Relaxed point defects in PbTe3Tb4 (Pm-3m)

Each is one defect in a periodic cell, named by the atoms that it adds and removes. Nearby atoms may have rearranged, and its site needn't be the most stable one. Unless it was free, the lattice is the bulk crystal's, which may come from another functional.

One Te vacancy (Pb6Tb24Te17), relaxed in r2SCAN+rVV10:
47
Lattice="6.17 -6.17 6.17 12.3399 -12.3399 0 30.8498 -12.3399 0" pbc="T T T"
Tb 37.032 -21.591 0.003
Pb 30.85 -18.51 0
Pb 12.341 -12.33 0.007
Tb 15.425 -12.34 0
Pb 24.68 -12.34 0
Tb 27.773 -12.331 0.008
Te 9.26 -9.252 0.001
Tb 12.34 -9.255 0.042
Te 15.42 -9.258 0.001
Tb 18.498 -9.259 0.003
Te 21.595 -9.255 0.001
Tb 9.255 -6.17 0
Pb 12.338 -6.18 0.007
Tb 15.417 -6.179 0.008
Te 40.108 -24.682 3.085
Te 30.821 -21.574 3.085
Tb 33.935 -21.595 3.085
Te 37.049 -21.616 3.085
Tb 24.675 -18.632 3.085
Te 27.761 -18.508 3.085
Tb 30.842 -18.471 3.085
Te 33.934 -18.502 3.085
Te 24.679 -15.508 3.085
Tb 15.434 -15.405 3.085
Te 18.51 -15.425 3.085
Tb 21.586 -15.444 3.085
Tb 27.765 -15.425 3.085
Te 30.851 -15.341 3.085
Tb 24.687 -12.379 3.085
Te 15.419 -12.327 3.085
Tb 18.498 -12.329 3.085
Te 21.595 -12.348 3.085
Tb 12.344 -12.218 3.085
Tb 9.282 -9.258 3.085
Tb 15.398 -9.252 3.085
Tb 6.182 -6.181 3.085
Te 9.261 -6.183 3.085
Tb 12.34 -9.255 6.128
Tb 40.113 -24.671 6.162
Te 27.76 -21.598 6.169
Tb 30.838 -21.599 6.167
Te 33.935 -21.595 6.169
Tb 37.032 -21.591 6.167
Pb 24.678 -18.52 6.163
Tb 27.757 -18.519 6.162
Pb 12.341 -12.33 6.163
Te 9.26 -9.252 6.169
